Relaxed structures from a DFT study of these cases:
- W on Ga's site near the interface of amorphous Al2O3 on amorphous InGa3Zn2O8
- W on Ga's site with added H near the interface of amorphous Al2O3 on amorphous InGa3Zn2O8

They can include metastable forms and reference structures, such as a clean host or a free molecule. Learned potentials proposed many of the starting structures, and made any amorphous part.

A periodic cell (Al52Ga29In10O158WZn20, charge +3), relaxed in r2SCAN:
270
Lattice="11 0 0 0 11 0 0 0 25.3497" pbc="T T T"
Ga 8.359 3.875 0.22
O 7.858 9.383 0.22
O 0.284 9.907 0.282
In 2.524 3.906 0.434
Zn 7.532 0.331 0.687
Zn 3.607 0.677 0.68
O 5.599 7.199 0.7
Ga 9.585 9.1 0.906
Ga 5.546 5.24 0.968
Ga 3.448 7.344 1.013
O 8.946 5.446 1.122
O 5.798 3.207 1.214
O 3.687 5.469 1.18
In 10.977 6.191 1.22
O 1.522 7.726 1.201
O 8.999 2.797 1.599
O 2.996 2.29 1.68
Zn 10.946 2.876 1.683
O 3.295 10.107 1.74
O 0.386 0.992 1.766
Zn 1.444 9.703 1.895
O 8.983 10.554 2.123
O 6.269 0.371 2.185
O 0.778 4.482 2.327
O 9.854 7.792 2.302
Ga 6.022 2.11 2.626
Zn 8.29 6.405 2.707
O 5.996 5.515 2.818
O 3.937 7.817 2.807
Ga 10.287 0.386 3.128
O 7.256 7.985 3.125
Zn 8.699 3.668 3.235
Ga 5.621 7.284 3.376
In 7.286 10.008 3.428
Ga 2.794 2 3.453
Ga 3.853 9.878 3.456
O 0.367 9.834 3.598
O 4.62 2.559 3.869
Zn 4.725 4.589 3.882
O 0.929 6.734 3.912
Ga 10.682 8.083 3.931
O 7.247 2.495 3.968
Ga 1.243 4.834 4.074
O 2.858 0.345 4.166
O 8.755 5.241 4.247
O 9.989 1.851 4.264
Zn 2.771 7.155 4.315
O 5.423 9.782 4.399
O 1.734 2.961 4.575
O 3.095 5.231 4.731
O 8.609 10.696 4.92
O 2.963 8.906 5.077
Zn 1.583 10.301 5.116
Ga 8.295 1.534 5.196
O 5.197 7.224 5.226
Ga 5.474 2.471 5.549
O 5.867 4.29 5.648
O 10.016 8.035 5.621
Zn 10.738 2.896 5.778
O 0.508 4.712 5.833
Ga 4.653 8.87 5.954
In 7.81 4.953 6.097
O 6.643 1.195 6.157
O 8.764 2.893 6.479
In 2.444 3.891 6.509
Zn 4.799 5.855 6.462
Zn 10.673 6.336 6.507
In 9.083 9.576 6.646
O 4.03 2.452 6.74
O 0.552 10.317 6.713
O 4.548 10.393 7.042
O 7.06 9.15 7.161
O 0.969 2.467 7.396
O 9.075 5.826 7.403
Ga 6.329 10.825 7.391
O 1.182 7.099 7.478
Zn 1.578 0.629 7.638
O 3.611 5.104 7.843
O 6.249 5.972 7.775
Ga 0.761 8.801 7.817
O 4.219 7.982 7.905
O 8.744 0.261 8.008
Ga 4.413 1.87 8.428
In 8.004 2.23 8.42
Zn 2.747 6.757 8.521
O 10.021 8.977 8.575
O 6.097 1.163 8.725
In 6.264 7.856 8.706
Ga 3.862 9.721 8.721
O 3.111 0.677 8.857
Ga 5.434 4.752 8.988
O 2.024 9.388 8.98
Ga 0.33 2.675 9.132
Zn 8.837 5.125 9.141
O 7.14 3.97 9.195
O 9.643 3.23 9.497
O 0.216 0.834 9.634
O 5.523 9.674 9.643
O 4.443 3.227 9.679
Ga 9.589 10.846 9.657
O 1.523 3.884 9.871
O 7.782 7.335 10.033
Ga 9.513 7.915 10.062
O 10.199 6.24 10.169
Zn 1.852 10.968 10.293
O 5.279 5.981 10.433
Zn 6.329 0.217 10.546
O 8.236 0.952 10.528
O 2.286 6.814 10.704
Ga 2.995 3.213 10.791
O 9.855 9.507 11.039
In 0.634 5.281 11.213
Zn 7.144 5.947 11.265
O 3.056 9.82 11.282
O 2.408 1.627 11.486
In 9.069 2.587 11.569
Ga 3.875 6.188 11.568
Ga 2.272 8.356 11.933
O 8.137 4.516 12.05
O 5.423 0.933 12.143
O 3.297 4.493 12.107
O 10.864 3.423 12.167
Zn 3.689 0.199 12.488
O 6.354 7.379 12.53
O 10.358 0.699 12.8
Ga 1.058 1.47 12.794
O 3.592 7.433 12.928
Ga 10.247 9.683 12.871
O 0.741 8.438 13.029
O 8.857 8.113 13.164
O 0.537 5.679 13.27
Ga 6.258 1.912 13.413
O 2.019 0.007 13.511
O 8.125 2.104 13.568
O 6.054 3.731 13.652
Zn 4.141 4.116 13.768
Al 7.86 4.223 13.759
W 7.21 8.145 13.846
Al 0.139 4.066 13.919
O 1.353 2.743 14.015
O 6.754 9.897 13.959
Al 0.682 7.107 14.263
O 9.468 4.138 14.635
O 7.513 5.868 14.642
O 9.758 10.086 14.632
Ga 9.437 0.961 14.67
Al 3.77 7.506 14.76
O 4.243 5.716 14.982
O 5.543 1.382 15.099
O 3.489 9.29 15.097
O 2.125 6.828 15.19
O 5.77 7.617 15.151
Al 2.134 10.479 15.167
O 10.389 7.308 15.445
O 3.337 3.451 15.493
Al 6.48 10.91 15.463
O 0.867 4.333 15.75
Al 5.874 5.799 15.682
O 10.544 1.974 15.837
Al 1.54 2.538 15.796
Al 2.548 5.164 15.825
Al 8.865 6.45 15.76
O 8.153 8.175 15.874
O 8.059 0.439 15.967
O 2.369 0.99 16.033
O 0.833 9.629 16.042
Al 10.105 9.031 16.059
Al 4.823 2.713 16.177
Al 9.783 3.553 16.422
O 5.903 4.133 16.428
O 5.79 9.775 16.556
Al 4.13 9.326 16.787
O 8.994 5.168 16.945
Al 6.578 8.176 16.858
O 8.126 2.87 17.03
O 4.157 7.619 17.068
O 6.736 6.353 17.21
Al 7.348 4.412 17.45
Al 8.025 1.216 17.576
O 2.656 5.312 17.57
O 2.988 10.235 17.618
O 4.418 1.974 17.672
O 1.638 2.611 17.737
Al 1.281 9.646 17.784
Al 2.787 1.06 17.917
O 10.242 9.135 18.005
O 10.407 3.482 18.185
Al 2.951 6.963 18.175
O 1.499 7.973 18.241
O 6.604 0.577 18.364
Al 1.324 4.35 18.382
O 9.491 0.839 18.467
Al 0.033 1.829 18.546
O 0.229 5.729 18.549
O 7.004 8.518 18.521
O 1.008 0.239 18.555
Al 9.587 5.056 18.988
Al 7.373 6.813 19.028
Al 10.877 7.421 18.968
O 7.619 4.805 19.141
O 9.123 6.87 19.07
Al 5.235 1.536 19.235
Al 9.58 10.274 19.327
O 4.758 9.341 19.567
Al 6.468 9.986 19.552
O 3.478 0.949 19.662
O 3.549 6.777 19.792
O 6.078 2.888 20.141
O 1.994 4.261 20.086
O 6.044 6.433 20.133
O 0.592 1.918 20.238
O 8.115 10.198 20.238
Al 1.115 0.166 20.469
O 5.765 0.437 20.648
Al 6.214 4.678 20.584
Al 4.973 7.839 20.602
O 2.207 9.743 20.567
O 9.914 4.707 20.691
O 0.305 7.474 20.68
O 10.589 10.295 20.735
Al 3.886 10.472 20.674
Al 3.048 5.497 20.874
Al 1.417 3.033 21.266
O 4.468 4.579 21.405
O 6.39 8.746 21.36
Al 6.681 1.776 21.513
Al 1.833 8.167 21.543
Al 0.166 5.819 21.592
O 8.359 2.364 21.945
O 3.709 8.233 21.872
Al 7.753 9.647 21.895
O 7.286 4.882 22.047
O 1.919 6.272 21.973
Al 8.963 4.208 22.14
O 1.108 0.422 22.259
O 2.786 2.443 22.263
O 0.54 4.003 22.409
O 4.003 10.931 22.488
Al 10.739 10.195 22.584
Al 4.225 3.376 22.684
O 9.211 9.07 22.713
O 7.208 0.159 22.832
O 9.871 6.015 22.797
O 5.717 2.449 22.856
O 0.927 8.848 23.036
Al 2.576 0.819 23.053
O 5.099 6.417 23.368
Al 8.598 1.469 23.483
Al 6.662 5.773 23.454
Al 9.336 7.479 23.548
Al 4.286 7.921 23.485
Al 5.473 10.835 23.517
O 10.056 0.504 23.874
O 9.339 3.683 23.924
O 7.657 7.136 24.016
Al 0.103 3.965 24.08
O 5.505 9.146 24.064
O 4.115 3.493 24.44
O 2.975 8.036 24.649
O 2.166 0.543 24.705
Al 5.765 2.606 24.781
O 6.697 4.594 24.831
Al 1.145 8.405 24.786
O 5.196 0.863 24.921
O 7.587 1.948 24.876
O 0.976 5.174 24.998
O 10.352 7.716 24.983
O 0.591 2.603 25.093
Al 6.654 8.208 25.052
Al 0.462 0.759 25.238

A periodic cell (Al52Ga29In10O158WZn20, charge +3), relaxed in r2SCAN:
270
Lattice="11 0 0 0 11 0 0 0 25.3497" pbc="T T T"
O 7.892 9.37 0.235
Ga 8.358 3.882 0.278
O 0.331 9.92 0.294
In 2.563 3.898 0.424
Zn 7.601 0.341 0.621
Zn 3.663 0.655 0.693
O 5.641 7.163 0.696
Ga 9.633 9.097 0.909
Ga 5.569 5.214 0.981
Ga 3.461 7.328 1.041
O 8.981 5.456 1.087
O 5.867 3.196 1.213
O 3.712 5.456 1.184
In 0.01 6.195 1.215
O 1.546 7.73 1.223
O 9.045 2.773 1.597
O 3.051 2.282 1.657
Zn 10.985 2.895 1.693
O 3.335 10.062 1.706
O 0.439 1.014 1.803
Zn 1.478 9.703 1.924
O 6.325 0.366 2.095
O 9.053 10.561 2.1
O 0.809 4.506 2.31
O 9.876 7.778 2.294
Ga 6.03 2.072 2.628
Zn 8.329 6.342 2.723
O 5.996 5.466 2.84
O 3.971 7.79 2.815
O 7.285 7.932 3.131
Ga 10.328 0.382 3.159
Zn 8.75 3.476 3.322
In 7.339 9.977 3.311
Ga 2.79 1.976 3.423
Ga 5.646 7.233 3.378
Ga 3.865 9.839 3.437
O 0.399 9.825 3.605
O 4.62 2.503 3.862
Zn 4.721 4.522 3.895
O 0.968 6.75 3.948
Ga 10.703 8.085 3.922
O 7.224 2.392 4.017
O 2.848 0.313 4.107
Ga 1.256 4.84 4.066
O 8.748 5.129 4.217
O 9.913 1.814 4.301
O 5.491 9.852 4.296
Zn 2.813 7.168 4.395
O 1.725 2.958 4.513
O 3.104 5.222 4.738
O 8.572 10.615 4.908
O 3.101 8.924 5.073
O 5.225 7.229 5.236
Zn 1.665 10.252 5.156
Ga 8.188 1.405 5.305
O 9.91 7.956 5.544
Ga 5.419 2.355 5.578
O 5.803 4.204 5.676
Zn 10.665 2.859 5.787
O 0.454 4.665 5.791
Ga 4.944 8.986 5.871
In 7.743 4.859 6.029
O 6.534 1.061 6.235
Zn 4.726 5.835 6.425
Zn 10.613 6.295 6.431
O 8.678 2.803 6.547
In 2.386 3.833 6.485
In 8.818 9.373 6.581
O 0.481 10.262 6.624
O 3.936 2.385 6.714
O 6.777 8.987 7.022
O 4.47 10.248 7.141
O 0.916 2.42 7.342
O 8.977 5.809 7.299
O 1.109 7.085 7.402
Zn 1.458 0.534 7.653
Ga 6.272 10.736 7.706
O 3.508 5.094 7.786
O 6.107 5.958 7.792
Ga 0.611 8.77 7.761
O 8.388 0.083 8.017
Ga 4.29 1.86 8.426
O 9.828 8.863 8.442
In 7.887 2.231 8.518
Zn 2.575 6.677 8.555
O 4.067 7.88 8.617
O 5.992 1.31 8.803
In 6.138 7.794 8.841
O 3.026 0.635 8.861
Ga 3.719 9.686 8.86
Ga 5.287 4.756 8.976
Zn 8.886 5.057 9.009
O 1.78 9.432 8.974
Ga 0.25 2.64 9.066
O 7.069 4.059 9.313
O 0.07 0.775 9.42
O 9.581 3.208 9.475
O 5.699 9.859 9.452
O 4.304 3.255 9.642
Ga 9.445 10.778 9.581
O 1.456 3.824 9.829
O 10.159 6.211 10.035
Ga 9.357 7.837 9.984
O 7.659 7.177 10.113
Zn 1.684 10.997 10.282
O 8.184 0.96 10.493
O 5.251 5.863 10.559
Zn 6.277 0.272 10.664
O 2.159 6.714 10.683
Ga 2.908 3.183 10.815
O 9.709 9.429 10.902
Zn 7.164 5.427 10.972
In 0.516 5.224 11.145
O 3.052 9.803 11.11
O 2.39 1.558 11.456
Ga 3.752 6.108 11.546
In 9.134 2.405 11.674
Ga 2.198 8.349 11.764
O 10.884 3.395 12.111
O 8.183 4.336 12.104
O 5.392 0.989 12.243
O 3.246 4.42 12.16
O 5.891 9.09 12.177
O 10.51 0.594 12.318
Zn 3.721 0.102 12.424
Ga 10.153 9.748 12.718
Ga 1.105 1.348 12.804
O 3.52 7.456 12.807
O 0.644 8.431 12.85
O 8.44 8.525 13.118
O 0.494 5.64 13.194
O 2.09 10.917 13.509
W 6.781 8.92 13.631
Ga 6.324 1.656 13.676
O 8.222 1.867 13.662
O 6.14 3.546 13.733
Zn 4.296 4.08 13.739
Al 0.117 4.019 13.838
Al 7.845 4.208 13.822
O 1.241 2.633 14.038
Al 0.648 7.108 14.105
O 6.717 10.569 14.34
O 9.87 10.247 14.52
O 9.486 4.025 14.589
Al 3.716 7.505 14.614
O 7.493 5.748 14.744
O 5.792 7.745 14.72
Ga 9.358 0.995 14.929
O 4.288 5.771 14.875
O 2.084 6.81 15.059
O 3.502 9.257 15.081
O 10.332 7.381 15.212
Al 2.165 10.467 15.196
O 5.553 1.564 15.416
O 3.297 3.519 15.454
O 0.806 4.326 15.722
Al 5.881 5.974 15.65
Al 8.787 6.615 15.705
Al 1.512 2.525 15.811
Al 2.506 5.183 15.757
Al 10.092 9.087 15.912
O 2.377 0.996 16.041
O 10.576 1.975 16.004
O 8.362 8.389 16.068
O 0.82 9.639 16.054
Al 6.445 0.279 16.243
O 8.22 0.407 16.283
Al 4.77 2.929 16.305
Al 9.917 3.703 16.379
O 5.847 4.341 16.546
O 5.807 9.709 16.678
Al 4.139 9.219 16.765
O 8.215 3.022 16.946
O 9.088 5.32 16.893
O 4.149 7.508 16.966
Al 6.909 8.392 17.032
O 6.82 6.59 17.126
Al 7.426 4.553 17.343
O 2.63 5.307 17.51
O 3.022 10.209 17.576
Al 8.179 1.468 17.711
O 1.633 2.64 17.735
O 4.288 2.167 17.773
Al 1.267 9.652 17.801
Al 2.78 1.066 17.917
O 6.532 0.928 18.018
Al 2.968 6.931 18.144
O 10.446 3.567 18.199
O 10.345 9.194 18.16
O 1.558 7.985 18.253
Al 1.335 4.375 18.388
Al 0.082 1.888 18.544
O 1.055 0.274 18.554
O 0.291 5.794 18.603
O 9.517 0.964 18.68
O 7.114 8.562 18.72
Al 9.641 5.124 18.965
Al 10.912 7.496 19.003
O 7.641 4.879 19.064
Al 7.428 6.811 19.094
O 9.167 6.908 19.122
Al 5.234 1.608 19.212
Al 9.603 10.323 19.412
O 4.762 9.263 19.637
O 3.496 0.914 19.664
O 3.58 6.738 19.77
Al 6.469 9.803 19.865
O 2.026 4.252 20.082
O 0.64 1.94 20.243
O 6.152 2.884 20.165
O 6.079 6.432 20.171
O 8.139 10.255 20.334
Al 1.14 0.191 20.478
O 5.858 0.439 20.492
Al 6.239 4.662 20.587
O 2.196 9.73 20.572
Al 3.856 10.441 20.645
O 9.932 4.746 20.675
O 0.305 7.509 20.733
Al 4.942 7.761 20.652
O 10.614 10.346 20.811
Al 3.062 5.481 20.864
Al 1.463 3.035 21.275
O 4.498 4.581 21.389
O 6.434 8.753 21.415
Al 6.755 1.71 21.547
Al 0.181 5.832 21.581
Al 1.833 8.173 21.573
O 8.428 2.381 21.943
O 3.705 8.205 21.904
O 7.331 4.891 22.04
O 1.933 6.257 21.962
Al 7.812 9.677 22.003
Al 9.007 4.231 22.111
O 1.173 0.454 22.269
O 2.836 2.467 22.277
O 0.543 3.988 22.398
O 4.053 10.934 22.439
Al 10.796 10.243 22.631
Al 4.282 3.393 22.683
O 7.126 0.154 22.788
O 5.768 2.469 22.841
O 9.899 5.98 22.832
O 9.27 9.094 22.789
Al 2.644 0.837 23.056
O 0.974 8.878 23.068
O 5.144 6.415 23.323
Al 6.704 5.774 23.452
Al 4.308 7.897 23.513
Al 5.484 10.812 23.52
Al 8.838 1.764 23.567
Al 9.38 7.472 23.568
O 10.134 0.577 23.914
O 9.39 3.602 23.932
O 7.691 7.147 24.006
Al 0.159 3.982 24.081
O 5.518 9.129 24.091
O 4.172 3.518 24.438
O 2.224 0.55 24.706
O 3.001 8.003 24.67
Al 5.807 2.601 24.763
O 6.74 4.597 24.825
Al 1.188 8.415 24.81
O 5.207 0.874 24.89
O 7.628 1.968 24.86
O 1.023 5.196 24.984
O 10.402 7.717 24.99
O 0.656 2.627 25.108
Al 6.686 8.196 25.069
Al 0.536 0.774 25.273

A periodic cell (Al52Ga29In10O158WZn20, net moment 1 μB), relaxed in r2SCAN:
270
Lattice="11 0 0 0 11 0 0 0 25.3497" pbc="T T T"
Ga 8.355 3.907 0.217
O 7.86 9.385 0.206
O 0.279 9.904 0.263
In 2.499 3.903 0.435
Zn 7.57 0.345 0.715
Zn 3.601 0.679 0.685
O 5.585 7.186 0.688
Ga 9.578 9.097 0.913
Ga 5.528 5.232 0.96
Ga 3.43 7.342 1.002
O 8.94 5.468 1.132
O 5.775 3.2 1.198
O 3.671 5.468 1.156
O 1.507 7.728 1.192
In 10.977 6.19 1.252
O 8.973 2.821 1.591
O 2.984 2.289 1.669
Zn 10.917 2.86 1.692
O 3.291 10.086 1.705
O 0.353 0.979 1.755
Zn 1.433 9.72 1.891
O 8.976 10.564 2.112
O 6.26 0.363 2.169
O 0.789 4.454 2.305
O 9.85 7.804 2.309
Ga 6.023 2.106 2.616
Zn 8.284 6.415 2.735
O 5.997 5.516 2.791
O 3.925 7.812 2.777
O 7.237 8.01 3.057
Ga 10.271 0.38 3.158
Zn 8.7 3.682 3.259
Ga 5.614 7.288 3.342
Ga 3.845 9.855 3.431
Ga 2.811 2.014 3.452
In 7.275 10.021 3.455
O 0.37 9.835 3.587
O 0.926 6.714 3.84
O 4.633 2.55 3.859
O 7.271 2.48 3.922
Zn 4.755 4.588 3.898
Ga 10.695 8.078 3.94
O 2.86 0.338 4.106
Ga 1.254 4.808 4.063
O 9.999 1.889 4.248
O 8.724 5.262 4.27
Zn 2.766 7.138 4.306
O 5.41 9.762 4.384
O 1.744 2.951 4.573
O 3.09 5.224 4.673
O 8.667 10.707 4.889
O 2.944 8.907 5.025
Zn 1.599 10.345 5.113
Ga 8.301 1.549 5.187
O 5.176 7.219 5.169
Ga 5.464 2.467 5.563
O 5.882 4.277 5.612
O 10.03 8.021 5.62
Zn 10.707 2.91 5.842
O 0.508 4.713 5.807
Ga 4.611 8.848 5.961
O 6.64 1.159 6.087
In 7.808 5.008 6.164
Zn 4.802 5.862 6.423
O 8.743 2.899 6.473
In 2.435 3.893 6.53
Zn 10.743 6.349 6.553
O 4.027 2.441 6.74
In 9.114 9.594 6.664
O 0.581 10.316 6.696
O 4.514 10.445 6.98
O 7.077 9.181 7.176
O 0.956 2.479 7.421
Ga 6.294 10.826 7.351
O 9.175 5.786 7.454
O 1.317 7.066 7.463
Zn 1.557 0.628 7.704
O 6.326 6.001 7.658
O 3.643 5.106 7.773
O 4.216 8.034 7.776
Ga 0.855 8.766 7.767
O 8.865 0.284 8.032
In 8.026 2.225 8.444
Ga 4.433 1.923 8.452
O 10.108 8.896 8.474
O 6.118 1.164 8.689
Zn 2.861 6.723 8.683
In 6.195 7.839 8.741
Ga 3.858 9.776 8.663
O 3.136 0.733 8.898
O 2.041 9.484 8.932
Ga 5.466 4.833 8.951
O 7.141 3.996 9.141
Ga 0.381 2.732 9.192
Zn 8.824 5.075 9.169
O 9.656 3.212 9.513
O 5.468 9.693 9.629
O 0.264 0.889 9.714
O 4.516 3.294 9.673
Ga 9.621 10.921 9.72
O 1.618 3.962 9.821
Ga 9.518 7.936 9.923
O 4.932 6.306 10.005
O 7.77 7.445 10.011
Zn 1.883 0.005 10.345
O 10.002 6.22 10.381
Zn 6.312 0.212 10.539
O 8.219 0.95 10.552
O 2.088 6.925 10.608
Ga 3.09 3.364 10.816
O 9.938 9.501 10.972
In 0.726 5.407 11.146
O 2.988 9.819 11.347
O 2.482 1.775 11.547
In 9.129 2.545 11.631
Zn 7.933 6.216 11.558
Ga 4.523 6.324 11.783
Ga 2.244 8.272 11.876
O 10.985 3.499 11.996
O 5.378 0.94 12.117
O 3.572 4.67 12.057
O 8.234 4.423 12.165
Zn 3.649 0.217 12.497
O 6.214 6.794 12.49
O 10.301 1.056 12.84
Ga 1.073 1.594 12.787
O 8.641 7.871 12.787
Ga 10.017 9.205 12.806
O 3.572 7.456 12.944
O 0.714 8.35 13.047
O 0.559 5.662 13.281
Ga 6.196 1.872 13.424
O 1.955 0.101 13.511
W 6.929 8.217 13.635
O 8.038 2.096 13.664
O 5.996 3.681 13.708
Al 0.049 4.054 13.703
Zn 4.089 4.101 13.783
Al 7.835 4.091 13.847
O 6.705 10.022 13.925
O 1.296 2.867 14.081
Al 0.673 7.057 14.298
O 9.694 10.017 14.429
Ga 9.47 0.954 14.597
O 9.541 4.03 14.623
O 7.497 5.646 14.79
Al 3.728 7.482 14.771
O 4.207 5.69 15.028
O 5.709 7.596 15.092
O 3.364 9.274 15.092
Al 2.019 10.485 15.13
O 5.548 1.371 15.156
O 2.094 6.781 15.25
O 10.307 7.302 15.369
O 3.313 3.422 15.522
Al 6.523 10.912 15.46
Al 5.869 5.756 15.657
Al 1.479 2.508 15.85
Al 8.752 6.505 15.799
O 10.572 1.905 15.905
Al 2.558 5.126 15.892
O 8.14 0.358 15.983
O 2.331 0.958 16.046
O 8.207 8.258 16.037
Al 9.954 9.03 15.967
O 0.69 9.678 16.032
O 0.874 4.284 16.117
Al 4.811 2.698 16.195
Al 9.887 3.575 16.409
O 5.857 4.12 16.512
O 5.739 9.794 16.523
Al 4.072 9.353 16.733
Al 6.553 8.203 16.805
O 9.03 5.174 16.949
O 8.161 2.864 16.973
O 4.156 7.655 17.067
O 6.749 6.381 17.174
Al 7.38 4.394 17.402
Al 8.07 1.221 17.539
O 2.715 5.323 17.629
O 2.94 10.201 17.648
O 4.387 1.941 17.682
O 1.634 2.538 17.812
Al 1.192 9.635 17.766
Al 2.76 1.024 17.936
O 10.247 9.125 18.078
O 10.39 3.465 18.229
Al 2.958 6.992 18.178
O 1.483 7.966 18.212
O 6.616 0.601 18.323
Al 1.268 4.351 18.254
O 9.461 0.833 18.534
O 6.934 8.536 18.496
O 0.971 0.206 18.6
Al 0.022 1.815 18.578
O 0.203 5.744 18.553
Al 10.847 7.435 18.949
Al 9.565 5.062 18.968
Al 7.34 6.83 18.971
O 7.596 4.795 19.105
O 9.086 6.876 19.077
Al 5.218 1.546 19.231
Al 6.462 10.057 19.435
Al 9.555 10.25 19.359
O 4.799 9.354 19.649
O 3.483 0.923 19.684
O 3.533 6.822 19.81
O 1.943 4.267 20.044
O 6.057 2.907 20.125
O 6.029 6.438 20.095
O 8.063 10.096 20.236
O 0.56 1.892 20.283
Al 1.077 0.146 20.496
Al 6.209 4.696 20.543
O 5.815 0.462 20.627
O 2.179 9.729 20.583
O 9.876 4.711 20.684
O 0.285 7.486 20.667
Al 4.987 7.837 20.652
Al 3.851 10.449 20.693
Al 3.011 5.49 20.816
O 10.537 10.307 20.785
Al 1.394 3.056 21.237
O 4.44 4.588 21.37
Al 6.662 1.816 21.493
Al 1.818 8.149 21.541
Al 0.139 5.827 21.555
O 6.356 8.608 21.571
O 1.897 6.257 21.944
O 3.682 8.244 21.895
Al 7.708 9.588 21.905
O 8.339 2.356 21.964
O 7.264 4.887 22.03
Al 8.948 4.222 22.146
O 2.763 2.455 22.247
O 1.106 0.385 22.288
O 0.511 4.003 22.399
O 4.004 10.945 22.484
Al 10.717 10.175 22.609
Al 4.203 3.399 22.666
O 9.186 9.061 22.731
O 7.192 0.12 22.848
O 5.7 2.472 22.839
O 9.855 6.038 22.771
O 0.9 8.817 23.037
Al 2.571 0.836 23.054
Al 6.643 5.776 23.444
O 5.071 6.396 23.37
Al 8.538 1.388 23.467
Al 4.284 7.915 23.492
Al 5.461 10.817 23.531
Al 9.318 7.475 23.56
O 10.029 0.489 23.875
O 9.32 3.757 23.93
O 7.643 7.121 24.04
Al 0.086 3.978 24.075
O 5.462 9.15 24.131
O 4.092 3.501 24.423
O 2.955 8.016 24.637
O 2.158 0.568 24.706
Al 5.75 2.613 24.767
O 6.683 4.587 24.818
Al 1.127 8.386 24.786
O 5.165 0.881 24.897
O 7.575 1.933 24.861
O 0.961 5.183 24.995
O 10.337 7.707 24.991
O 0.557 2.605 25.082
Al 6.648 8.209 25.071
Al 0.447 0.76 25.235
